Relaxed structures from a DFT study of gaseous Ni(CO)3(PF3); name: tricarbonyl(trifluorophosphine)nickel

They can include metastable forms and fragments. An ion may have rearranged or come apart. Learned potentials proposed many of the starting structures.

The neutral form of Ni(CO)3(PF3) (3 C, 3 F, 1 Ni, 3 O and 1 P atoms, singlet), relaxed in ωB97X-D3(BJ):
11
pbc="F F F"
Ni 0.205 0.132 -0.521
C -0.016 -1.323 -1.614
O -0.158 -2.231 -2.276
C -0.749 1.569 -1.143
O -1.349 2.457 -1.509
C 1.982 0.553 -0.356
O 3.079 0.81 -0.241
F -1.054 -1.813 1.672
P -0.542 -0.358 1.389
F -1.783 0.416 1.954
F 0.385 -0.213 2.645

The cation of Ni(CO)3(PF3) (3 C, 3 F, 1 Ni, 3 O and 1 P atoms, charge +1, doublet), relaxed in ωB97X-D3(BJ):
11
pbc="F F F"
Ni 0.282 0.19 -0.733
C -0.068 -1.517 -1.643
O -0.283 -2.505 -2.122
C -0.912 1.699 -1.133
O -1.613 2.551 -1.318
C 2.145 0.601 -0.262
O 3.196 0.825 0.048
F -1.035 -1.775 1.507
P -0.505 -0.341 1.323
F -1.692 0.496 1.837
F 0.485 -0.224 2.498

The anion of Ni(CO)3(PF3) (3 C, 3 F, 1 Ni, 3 O and 1 P atoms, charge -1, doublet), relaxed in ωB97X-D3(BJ):
11
pbc="F F F"
Ni 0.21 0.004 -0.638
C 0.187 -1.553 -1.528
O 0.162 -2.56 -2.073
C -0.996 1.212 -1.208
O -1.786 1.977 -1.522
C 1.854 0.665 -0.321
O 2.889 1.081 -0.071
F -2.248 -0.392 1.25
P -0.539 -0.465 1.454
F -0.653 0.867 2.369
F 0.921 -0.835 2.288
